Relaxed structures from a DFT study of cyclo[CH(CH2CH3)CH2CH2CH2CH2CH2] adsorbed on Mo(110)

They can include metastable forms and reference structures, such as a clean host or a free molecule. Learned potentials proposed many of the starting structures, and made any amorphous part.

A slab (C8H16Mo64), relaxed in rev-vdW-DF2 with the first 32 atoms held:
88
Lattice="10.9074 0 0 -3.6358 10.2836 0 0 0 25" pbc="T T F"
Mo 0 0 6
Mo 2.727 0 6
Mo 5.454 0 6
Mo 8.181 0 6
Mo -0.909 2.571 6
Mo 1.818 2.571 6
Mo 4.545 2.571 6
Mo 7.272 2.571 6
Mo -1.818 5.142 6
Mo 0.909 5.142 6
Mo 3.636 5.142 6
Mo 6.363 5.142 6
Mo -2.727 7.713 6
Mo 0 7.713 6
Mo 2.727 7.713 6
Mo 5.454 7.713 6
Mo 0.909 1.285 8.226
Mo 3.636 1.285 8.226
Mo 6.363 1.285 8.226
Mo 9.089 1.285 8.226
Mo 0 3.856 8.226
Mo 2.727 3.856 8.226
Mo 5.454 3.856 8.226
Mo 8.181 3.856 8.226
Mo -0.909 6.427 8.226
Mo 1.818 6.427 8.226
Mo 4.545 6.427 8.226
Mo 7.272 6.427 8.226
Mo -1.818 8.998 8.226
Mo 0.909 8.998 8.226
Mo 3.636 8.998 8.226
Mo 6.363 8.998 8.226
Mo 0.002 0.001 10.468
Mo 5.453 0 10.459
Mo 8.18 0.002 10.465
Mo 1.816 2.57 10.469
Mo 4.546 2.571 10.461
Mo 7.27 2.572 10.458
Mo 9.997 2.572 10.463
Mo -1.817 5.142 10.46
Mo 0.908 5.142 10.465
Mo 3.636 5.141 10.47
Mo 6.364 5.141 10.463
Mo -2.726 7.712 10.462
Mo 0 7.713 10.46
Mo 2.725 7.712 10.467
Mo 5.455 7.714 10.473
Mo -0.907 10.282 10.46
Mo 0.912 1.28 12.605
Mo 3.652 1.272 12.587
Mo 6.361 1.285 12.607
Mo 9.071 1.289 12.585
Mo 2.734 3.85 12.61
Mo -0.021 3.869 12.601
Mo 5.465 3.857 12.596
Mo 8.172 3.856 12.601
Mo -0.91 6.434 12.602
Mo 1.816 6.44 12.594
Mo 4.547 6.429 12.606
Mo 7.274 6.422 12.598
Mo -1.806 8.988 12.591
Mo 0.911 8.996 12.608
Mo 3.627 8.999 12.598
Mo 6.366 8.998 12.612
H 2.438 3.549 14.838
H 0.87 1.434 14.855
H -0.115 3.824 15.058
H 6.487 9.687 15.111
H 3.15 1.389 15.788
H -1.943 9.653 15.83
C 0.989 1.393 15.983
C 2.5 3.455 15.958
H 9.792 1.888 16.207
C 0.014 3.732 16.168
H 3.493 3.842 16.232
H 1.466 5.347 16.201
C 6.83 9.529 16.157
C 2.369 1.976 16.307
H 6.89 8.444 16.323
C -2.727 10.201 16.386
C 1.377 4.303 16.547
C -0.136 2.261 16.551
H -0.804 4.333 16.595
H 6.04 9.932 16.807
H 2.551 1.847 17.392
H -2.456 10.12 17.456
H 1.474 4.321 17.649
H -0.129 2.167 17.655

A slab (C8H16Mo64), relaxed in rev-vdW-DF2 with the first 32 atoms held:
88
Lattice="10.9074 0 0 -3.6358 10.2836 0 0 0 25" pbc="T T F"
Mo 0 0 6
Mo 2.727 0 6
Mo 5.454 0 6
Mo 8.181 0 6
Mo -0.909 2.571 6
Mo 1.818 2.571 6
Mo 4.545 2.571 6
Mo 7.272 2.571 6
Mo -1.818 5.142 6
Mo 0.909 5.142 6
Mo 3.636 5.142 6
Mo 6.363 5.142 6
Mo -2.727 7.713 6
Mo 0 7.713 6
Mo 2.727 7.713 6
Mo 5.454 7.713 6
Mo 0.909 1.285 8.226
Mo 3.636 1.285 8.226
Mo 6.363 1.285 8.226
Mo 9.089 1.285 8.226
Mo 0 3.856 8.226
Mo 2.727 3.856 8.226
Mo 5.454 3.856 8.226
Mo 8.181 3.856 8.226
Mo -0.909 6.427 8.226
Mo 1.818 6.427 8.226
Mo 4.545 6.427 8.226
Mo 7.272 6.427 8.226
Mo -1.818 8.998 8.226
Mo 0.909 8.998 8.226
Mo 3.636 8.998 8.226
Mo 6.363 8.998 8.226
Mo 0 0 10.464
Mo 5.455 -0.001 10.461
Mo 1.816 2.569 10.467
Mo 4.544 2.571 10.468
Mo 7.271 2.571 10.462
Mo 9.997 2.57 10.462
Mo -1.818 5.141 10.461
Mo 0.911 5.143 10.463
Mo 3.637 5.143 10.467
Mo 6.366 5.144 10.467
Mo -2.728 7.713 10.466
Mo 0 7.713 10.46
Mo 2.726 7.713 10.462
Mo 5.453 7.712 10.464
Mo -0.91 10.281 10.466
Mo 4.546 10.282 10.463
Mo 0.908 1.299 12.593
Mo 3.639 1.289 12.603
Mo 6.362 1.292 12.595
Mo 9.089 1.297 12.597
Mo 8.184 3.847 12.598
Mo 0 3.856 12.607
Mo 2.726 3.856 12.604
Mo 5.452 3.852 12.607
Mo -0.896 6.416 12.586
Mo 1.816 6.424 12.604
Mo 4.534 6.416 12.589
Mo 7.277 6.417 12.608
Mo -1.808 8.994 12.609
Mo 0.915 8.998 12.59
Mo 3.626 8.998 12.608
Mo 6.353 9.004 12.602
H -2.021 8.791 14.846
H 6.298 8.95 14.913
H 7.419 6.639 14.971
H 3.701 8.973 15.135
H 0.465 0.379 15.966
H 8.899 0.577 15.966
H -1.273 6.783 16.037
C -2.032 8.816 15.971
C 6.34 9.006 16.044
C 7.463 6.732 16.089
H 5.334 7.083 16.193
C 3.784 9.302 16.194
H -1.081 9.292 16.259
C -3.229 9.652 16.41
H 2.99 10.046 16.358
H 7.396 5.699 16.464
C -2.108 7.371 16.457
C 6.264 7.561 16.543
C 5.164 9.885 16.476
H 3.561 8.418 16.81
H -3.195 9.785 17.508
H -1.987 7.353 17.556
H 5.261 10.094 17.558
H 6.221 7.571 17.65

A slab (C8H16Mo64), relaxed in rev-vdW-DF2 with the first 32 atoms held:
88
Lattice="10.9074 0 0 -3.6358 10.2836 0 0 0 25" pbc="T T F"
Mo 0 0 6
Mo 2.727 0 6
Mo 5.454 0 6
Mo 8.181 0 6
Mo -0.909 2.571 6
Mo 1.818 2.571 6
Mo 4.545 2.571 6
Mo 7.272 2.571 6
Mo -1.818 5.142 6
Mo 0.909 5.142 6
Mo 3.636 5.142 6
Mo 6.363 5.142 6
Mo -2.727 7.713 6
Mo 0 7.713 6
Mo 2.727 7.713 6
Mo 5.454 7.713 6
Mo 0.909 1.285 8.226
Mo 3.636 1.285 8.226
Mo 6.363 1.285 8.226
Mo 9.089 1.285 8.226
Mo 0 3.856 8.226
Mo 2.727 3.856 8.226
Mo 5.454 3.856 8.226
Mo 8.181 3.856 8.226
Mo -0.909 6.427 8.226
Mo 1.818 6.427 8.226
Mo 4.545 6.427 8.226
Mo 7.272 6.427 8.226
Mo -1.818 8.998 8.226
Mo 0.909 8.998 8.226
Mo 3.636 8.998 8.226
Mo 6.363 8.998 8.226
Mo 2.728 -0.001 10.46
Mo 5.452 0 10.459
Mo 8.18 0.001 10.466
Mo 1.818 2.57 10.47
Mo 4.545 2.571 10.461
Mo 7.271 2.572 10.459
Mo 9.995 2.568 10.468
Mo -1.819 5.142 10.461
Mo 0.908 5.142 10.469
Mo 3.638 5.144 10.469
Mo 6.363 5.141 10.46
Mo -2.725 7.713 10.459
Mo -0.001 7.713 10.46
Mo 2.728 7.716 10.467
Mo 5.454 7.711 10.467
Mo 7.271 10.281 10.467
Mo 0.922 1.29 12.597
Mo 3.637 1.286 12.604
Mo 6.349 1.295 12.591
Mo 9.081 1.295 12.605
Mo 5.455 3.848 12.599
Mo 0 3.86 12.603
Mo 2.726 3.853 12.605
Mo 8.18 3.863 12.601
Mo -0.91 6.427 12.606
Mo 1.804 6.424 12.595
Mo 4.551 6.419 12.61
Mo 7.286 6.415 12.589
Mo -1.804 8.998 12.596
Mo 0.898 8.997 12.599
Mo 3.619 9.01 12.597
Mo 6.377 8.987 12.602
H 4.552 6.806 14.905
H 6.246 8.81 14.877
H 8.98 0.882 14.971
H 3.72 9.278 15.025
H 6.795 6.644 15.912
C 4.633 6.817 16.026
C 6.271 8.746 16.002
C 9.052 0.866 16.09
H 0.328 1.003 16.053
C 3.809 9.197 16.142
H -0.501 2.559 16.211
H 2.557 7.427 16.192
H 4.462 5.777 16.342
H 7.285 9.068 16.286
H 8.203 1.481 16.436
C 6.037 7.288 16.392
C 10.369 1.503 16.515
C 5.201 9.7 16.537
H 3.028 9.87 16.534
C 3.548 7.751 16.554
H 6.182 7.184 17.484
H -0.413 1.458 17.609
H 5.264 9.678 17.646
H 3.52 7.686 17.658

A slab (C8H16Mo64), relaxed in rev-vdW-DF2 with the first 32 atoms held:
88
Lattice="10.9074 0 0 -3.6358 10.2836 0 0 0 25" pbc="T T F"
Mo 0 0 6
Mo 2.727 0 6
Mo 5.454 0 6
Mo 8.181 0 6
Mo -0.909 2.571 6
Mo 1.818 2.571 6
Mo 4.545 2.571 6
Mo 7.272 2.571 6
Mo -1.818 5.142 6
Mo 0.909 5.142 6
Mo 3.636 5.142 6
Mo 6.363 5.142 6
Mo -2.727 7.713 6
Mo 0 7.713 6
Mo 2.727 7.713 6
Mo 5.454 7.713 6
Mo 0.909 1.285 8.226
Mo 3.636 1.285 8.226
Mo 6.363 1.285 8.226
Mo 9.089 1.285 8.226
Mo 0 3.856 8.226
Mo 2.727 3.856 8.226
Mo 5.454 3.856 8.226
Mo 8.181 3.856 8.226
Mo -0.909 6.427 8.226
Mo 1.818 6.427 8.226
Mo 4.545 6.427 8.226
Mo 7.272 6.427 8.226
Mo -1.818 8.998 8.226
Mo 0.909 8.998 8.226
Mo 3.636 8.998 8.226
Mo 6.363 8.998 8.226
Mo 0.002 0.001 10.468
Mo 5.454 0 10.459
Mo 8.18 0.002 10.465
Mo 1.816 2.57 10.469
Mo 4.546 2.57 10.461
Mo 7.27 2.571 10.459
Mo 9.997 2.572 10.463
Mo -1.817 5.141 10.46
Mo 0.908 5.142 10.465
Mo 3.636 5.141 10.47
Mo 6.364 5.141 10.464
Mo -2.726 7.711 10.462
Mo 0 7.713 10.46
Mo 2.725 7.712 10.467
Mo 5.455 7.714 10.473
Mo -0.907 10.282 10.46
Mo 0.912 1.28 12.605
Mo 3.652 1.272 12.586
Mo 6.362 1.285 12.606
Mo 9.071 1.288 12.585
Mo 2.734 3.849 12.61
Mo -0.021 3.868 12.601
Mo 5.465 3.857 12.596
Mo 8.172 3.855 12.601
Mo -0.91 6.433 12.602
Mo 1.816 6.439 12.594
Mo 4.547 6.428 12.606
Mo 7.274 6.422 12.598
Mo -1.805 8.987 12.59
Mo 0.911 8.996 12.608
Mo 3.628 8.998 12.598
Mo 6.366 8.998 12.612
H 2.431 3.543 14.837
H 0.888 1.41 14.853
H -0.119 3.79 15.069
H 6.517 9.653 15.12
H 3.171 1.386 15.775
H -1.904 9.634 15.815
C 1.012 1.367 15.981
C 2.502 3.445 15.957
H 9.811 1.84 16.215
C 0.015 3.696 16.177
H 3.493 3.841 16.227
H 1.451 5.325 16.213
C 6.873 9.491 16.16
C 2.387 1.963 16.3
H 6.944 8.405 16.317
C -2.688 10.173 16.38
C -0.12 2.222 16.556
H -0.808 4.288 16.61
C 1.373 4.279 16.554
H 6.086 9.882 16.823
H 2.576 1.832 17.384
H -2.406 10.091 17.447
H -0.109 2.124 17.66
H 1.475 4.292 17.655

A slab (C8H16Mo64), relaxed in rev-vdW-DF2 with the first 32 atoms held:
88
Lattice="10.9074 0 0 -3.6358 10.2836 0 0 0 25" pbc="T T F"
Mo 0 0 6
Mo 2.727 0 6
Mo 5.454 0 6
Mo 8.181 0 6
Mo -0.909 2.571 6
Mo 1.818 2.571 6
Mo 4.545 2.571 6
Mo 7.272 2.571 6
Mo -1.818 5.142 6
Mo 0.909 5.142 6
Mo 3.636 5.142 6
Mo 6.363 5.142 6
Mo -2.727 7.713 6
Mo 0 7.713 6
Mo 2.727 7.713 6
Mo 5.454 7.713 6
Mo 0.909 1.285 8.226
Mo 3.636 1.285 8.226
Mo 6.363 1.285 8.226
Mo 9.089 1.285 8.226
Mo 0 3.856 8.226
Mo 2.727 3.856 8.226
Mo 5.454 3.856 8.226
Mo 8.181 3.856 8.226
Mo -0.909 6.427 8.226
Mo 1.818 6.427 8.226
Mo 4.545 6.427 8.226
Mo 7.272 6.427 8.226
Mo -1.818 8.998 8.226
Mo 0.909 8.998 8.226
Mo 3.636 8.998 8.226
Mo 6.363 8.998 8.226
Mo 2.726 0.001 10.469
Mo 5.455 0.001 10.464
Mo 8.18 0.001 10.46
Mo -0.907 2.57 10.46
Mo 1.818 2.574 10.465
Mo 4.547 2.573 10.467
Mo 7.27 2.569 10.463
Mo -1.818 5.14 10.463
Mo 0.908 5.142 10.46
Mo 3.635 5.141 10.463
Mo 6.361 5.144 10.467
Mo 0.001 7.715 10.464
Mo 2.728 7.711 10.46
Mo 5.453 7.713 10.463
Mo 8.179 7.709 10.47
Mo 7.27 10.281 10.466
Mo 0.907 1.285 12.606
Mo 3.624 1.281 12.596
Mo 6.369 1.276 12.61
Mo 9.098 1.286 12.598
Mo 0 3.855 12.604
Mo 2.712 3.852 12.592
Mo 5.457 3.855 12.604
Mo 8.195 3.852 12.585
Mo -0.901 6.428 12.6
Mo 1.806 6.426 12.595
Mo 4.531 6.438 12.605
Mo 7.281 6.424 12.607
Mo -1.817 9 12.606
Mo 0.908 8.995 12.601
Mo 3.634 9.002 12.591
Mo 6.364 9.008 12.596
H 5.463 3.993 14.894
H 4.506 6.441 14.9
H 7.067 6.039 15.027
H 6.513 1.613 15.062
H 3.305 4.544 15.932
H 4.169 2.229 15.956
C 5.398 3.988 16.026
C 4.482 6.366 16.021
C 6.208 1.538 16.13
C 6.963 5.993 16.142
H 7.568 3.915 16.155
H 5.978 7.928 16.194
H 5.872 0.505 16.3
H 3.635 7.004 16.322
C 5.108 2.545 16.447
C 4.236 4.911 16.402
C 6.736 4.533 16.534
H 7.922 6.361 16.539
C 5.807 6.9 16.555
H 7.123 1.706 16.718
H 4.904 2.535 17.535
H 4.082 4.847 17.497
H 6.754 4.444 17.638
H 5.758 6.951 17.659
